Relaxed surfaces of AlRh3In2 (P2/m)

Miller indices refer to the conventional cell with roughly a = 4.5 Å, b = 3.1 Å, c = 6.9 Å, beta = 103.1°. A slab's termination, or an adsorbate's site, needn't be the most stable one. Unless it was free, the lattice is the bulk crystal's, which may come from another functional.

A (001) slab (2 Al, 4 In and 6 Rh atoms), relaxed in RPBE:
12
Lattice="3.108 0 0 0 4.5723 0 0 0 25.844" pbc="T T F"
In 0 2.454 7.06
Rh 1.554 0.168 7.548
Al 0 0.167 9.521
Rh 1.554 2.453 9.532
Rh 1.554 0.167 11.638
In 0 2.453 11.788
In 0 0.168 14.056
Rh 1.554 2.454 14.206
Rh 1.554 0.167 16.312
Al 0 2.454 16.323
Rh 1.554 2.452 18.296
In 0 0.166 18.784

A (001) slab with H added as an adsorbate (4 Al, 1 H, 8 In and 12 Rh atoms), relaxed in RPBE with the first 16 atoms held:
25
Lattice="3.108 4.5723 0 -3.108 4.5723 0 0 0 25.844" pbc="T T F"
In 0 2.454 5.81
In 0 7.026 5.81
Rh -1.554 4.74 6.298
Rh 1.554 4.74 6.298
Al 0 0.167 8.271
Rh -1.554 2.453 8.282
Rh 1.554 2.453 8.282
Al 0 4.739 8.271
Rh -1.554 4.739 10.388
Rh 1.554 4.739 10.388
In 0 2.453 10.538
In 0 7.025 10.538
In 0 0.168 12.806
In 0 4.74 12.806
Rh -1.554 2.454 12.956
Rh 1.554 2.454 12.956
Al 0 2.452 15.054
Rh -1.553 4.739 15.062
Rh 1.553 4.739 15.062
Al 0 7.03 15.072
Rh -1.477 2.448 17.107
Rh 1.477 2.448 17.107
In 0 0.071 17.504
In 0 4.831 17.505
H 0 2.488 18.169

A (001) slab with H added as an adsorbate (4 Al, 1 H, 8 In and 12 Rh atoms), relaxed in RPBE with the first 16 atoms held:
25
Lattice="3.108 4.5723 0 -3.108 4.5723 0 0 0 25.844" pbc="T T F"
In 0 2.454 5.81
In 0 7.026 5.81
Rh -1.554 4.74 6.298
Rh 1.554 4.74 6.298
Al 0 0.167 8.271
Rh -1.554 2.453 8.282
Rh 1.554 2.453 8.282
Al 0 4.739 8.271
Rh -1.554 4.739 10.388
Rh 1.554 4.739 10.388
In 0 2.453 10.538
In 0 7.025 10.538
In 0 0.168 12.806
In 0 4.74 12.806
Rh -1.554 2.454 12.956
Rh 1.554 2.454 12.956
Al -0.015 2.463 15.073
Rh 1.554 4.707 15.062
Rh -1.554 4.8 15.061
Al 0.015 7.035 15.073
Rh -1.554 2.435 17.03
Rh 1.554 2.41 17.156
In -0.003 0.142 17.5
In 0.003 4.715 17.5
H 1.554 2.859 18.712
